Relaxed surfaces of W3MoGe (P4/nmm)

Miller indices refer to the conventional cell with roughly a = 3.2 Å, c = 15.2 Å. A slab's termination, or an adsorbate's site, needn't be the most stable one. Unless it was free, the lattice is the bulk crystal's, which may come from another functional.

A (001) slab (2 Ge, 2 Mo and 6 W atoms), relaxed in r2SCAN:
10
Lattice="3.1993 0 0 0 3.1993 0 0 0 28.368" pbc="T T F"
Ge 0.8 0.8 7.381
Mo 2.399 2.399 8.722
W 0.8 0.8 10.232
W 2.399 2.399 11.845
W 0.8 0.8 13.375
W 2.399 2.399 14.993
W 0.8 0.8 16.523
W 2.399 2.399 18.136
Mo 0.8 0.8 19.646
Ge 2.399 2.399 20.987
